Relaxed structures: Pm-3m NdCd(100) on P63/mmc Pt2Si3(10-10)

3 cells of NdCd(100) on 1 of Pt2Si3(10-10), with [010] along [1-210]; the film is strained by +4.7% and +2.1% in the plane and −7.2% along its normal. The learned potential PET-MAD placed the film on the substrate, for up to three pairs of terminations. DFT then relaxed up to 6 Å on each side of the interface, with the rest of the substrate held and the rest of the film rigid, and the same atoms of each slab alone.

The interface (12 Cd, 12 Nd, 16 Pt and 24 Si atoms), relaxed in r2SCAN+rVV10:
64
Lattice="3.9026 0 0 0 12.003 0 0 0 40.32" pbc="T T F"
Si 3.901 9.014 6.529
Pt 1.949 7.651 7.247
Pt 1.948 10.373 7.239
Si 1.949 0.762 7.272
Si 1.952 5.258 7.27
Pt 3.902 4.373 8.348
Si 3.901 6.775 8.342
Si 3.901 11.246 8.339
Pt 3.902 1.645 8.352
Si 1.952 3.011 9.371
Si 1.954 9.002 9.494
Si 3.902 0.783 10.578
Si 0 5.221 10.577
Pt 0.001 7.649 10.585
Pt 3.902 10.358 10.576
Pt 1.951 1.644 11.691
Pt 1.951 4.357 11.691
Si 1.951 6.779 11.691
Si 1.951 11.226 11.691
Si 0 3.001 12.817
Si 0 9.002 12.817
Si 1.952 0.74 13.932
Si 1.95 5.262 13.93
Pt 1.951 7.656 13.963
Pt 1.951 10.347 13.951
Pt 0.001 1.652 15.02
Pt 3.901 4.346 15.015
Si 3.902 6.798 15.104
Si 0 11.202 15.097
Si 1.952 2.998 16.128
Si 1.949 8.989 16.352
Si 3.901 0.723 17.239
Si 3.901 5.263 17.239
Pt 3.9 7.631 17.38
Pt 3.899 10.356 17.366
Pt 1.949 1.612 18.285
Pt 1.949 4.372 18.285
Si 1.948 6.818 18.596
Si 1.948 11.169 18.587
Si 3.902 2.994 19.209
Nd 3.891 8.998 20.283
Nd 3.897 0.528 20.594
Nd 3.897 5.461 20.595
Cd 1.934 2.995 22.346
Cd 1.94 7.179 22.596
Cd 1.94 10.817 22.598
Nd 3.884 1.015 24.274
Nd 3.884 4.977 24.274
Nd 3.89 8.998 24.347
Cd 1.935 2.996 26.139
Cd 1.935 6.997 26.139
Cd 1.935 10.998 26.139
Nd 3.886 0.995 27.911
Nd 3.886 4.996 27.911
Nd 3.886 8.997 27.911
Cd 1.937 2.995 29.817
Cd 1.937 6.996 29.817
Cd 1.937 10.997 29.817
Nd 3.885 0.987 31.747
Nd 3.885 4.988 31.747
Nd 3.885 8.989 31.747
Cd 1.936 2.986 33.529
Cd 1.936 6.987 33.529
Cd 1.936 10.988 33.529

The strained slab of Pm-3m NdCd(100) alone (12 Cd and 12 Nd atoms), relaxed in r2SCAN+rVV10:
24
Lattice="3.9026 0 0 0 12.003 0 0 0 26.88" pbc="T T F"
Nd 3.881 0.998 7.157
Nd 3.881 4.998 7.157
Nd 3.881 8.999 7.157
Cd 1.93 2.998 8.781
Cd 1.93 6.999 8.781
Cd 1.93 11 8.781
Nd 3.881 0.998 10.688
Nd 3.881 4.999 10.688
Nd 3.881 9 10.688
Cd 1.93 3 12.525
Cd 1.93 7.001 12.525
Cd 1.93 11.002 12.525
Nd 3.881 0.999 14.298
Nd 3.881 5 14.298
Nd 3.881 9.001 14.298
Cd 1.932 2.999 16.203
Cd 1.932 7 16.203
Cd 1.932 11.001 16.203
Nd 3.88 0.992 18.133
Nd 3.88 4.992 18.133
Nd 3.88 8.993 18.133
Cd 1.931 2.99 19.915
Cd 1.931 6.991 19.915
Cd 1.931 10.992 19.915

The interface (12 Cd, 12 Nd, 16 Pt and 24 Si atoms), relaxed in r2SCAN+rVV10:
64
Lattice="3.9026 0 0 0 12.003 0 0 0 40.32" pbc="T T F"
Si 3.901 9.014 6.907
Si 1.952 5.258 7.648
Pt 1.949 7.651 7.625
Pt 1.948 10.373 7.617
Si 1.949 0.762 7.65
Pt 3.902 1.645 8.73
Pt 3.902 4.373 8.726
Si 3.901 6.775 8.72
Si 3.901 11.246 8.716
Si 1.952 3.011 9.749
Si 1.954 9.002 9.872
Si 3.902 0.783 10.956
Si 0 5.221 10.955
Pt 0.001 7.649 10.963
Pt 3.902 10.358 10.954
Pt 1.951 1.644 12.068
Pt 1.951 4.357 12.068
Si 1.951 6.779 12.068
Si 1.951 11.226 12.068
Si 0 3.001 13.195
Si 0 9.002 13.195
Si 1.955 0.774 14.316
Si 1.945 5.224 14.315
Pt 1.948 7.644 14.336
Pt 1.953 10.355 14.327
Pt 0.004 1.654 15.435
Pt 3.895 4.341 15.429
Si 3.899 6.76 15.445
Si 0.002 11.237 15.438
Si 1.95 2.99 16.615
Si 1.948 8.992 16.634
Pt 3.899 7.64 17.643
Pt 3.899 10.343 17.63
Si 3.901 0.722 17.663
Si 3.897 5.259 17.664
Pt 1.95 1.592 18.809
Pt 1.946 4.383 18.804
Si 1.948 6.836 18.989
Si 1.948 11.142 18.982
Si 3.899 2.988 19.704
Cd 3.899 9.003 20.177
Cd 3.899 0.599 20.829
Cd 3.898 5.377 20.828
Nd 1.947 2.989 22.027
Nd 1.947 7.263 22.271
Nd 1.947 10.722 22.277
Cd 3.898 0.957 24.01
Cd 3.898 5.024 24.007
Cd 3.898 8.989 24.318
Nd 1.947 2.989 25.921
Nd 1.947 6.99 25.921
Nd 1.947 10.991 25.921
Cd 3.898 0.989 27.693
Cd 3.898 4.99 27.693
Cd 3.898 8.991 27.693
Nd 1.943 2.987 29.58
Nd 1.943 6.988 29.58
Nd 1.943 10.989 29.58
Cd 3.9 0.984 31.56
Cd 3.9 4.985 31.56
Cd 3.9 8.986 31.56
Nd 1.949 2.982 33.245
Nd 1.949 6.983 33.245
Nd 1.949 10.984 33.245

The strained slab of Pm-3m NdCd(100) alone (12 Cd and 12 Nd atoms), relaxed in r2SCAN+rVV10:
24
Lattice="3.9026 0 0 0 12.003 0 0 0 26.88" pbc="T T F"
Cd 3.895 0.968 7.068
Cd 3.895 4.974 7.062
Cd 3.895 8.996 7.065
Nd 1.943 2.979 8.812
Nd 1.943 6.981 8.808
Nd 1.943 10.981 8.823
Cd 3.896 0.987 10.73
Cd 3.896 4.986 10.725
Cd 3.895 8.979 10.729
Nd 1.943 2.984 12.589
Nd 1.943 6.985 12.589
Nd 1.943 10.986 12.589
Cd 3.894 0.983 14.361
Cd 3.894 4.984 14.361
Cd 3.894 8.985 14.361
Nd 1.939 2.982 16.248
Nd 1.939 6.983 16.248
Nd 1.939 10.984 16.248
Cd 3.895 0.979 18.228
Cd 3.895 4.98 18.228
Cd 3.895 8.981 18.228
Nd 1.944 2.977 19.913
Nd 1.944 6.978 19.913
Nd 1.944 10.979 19.913
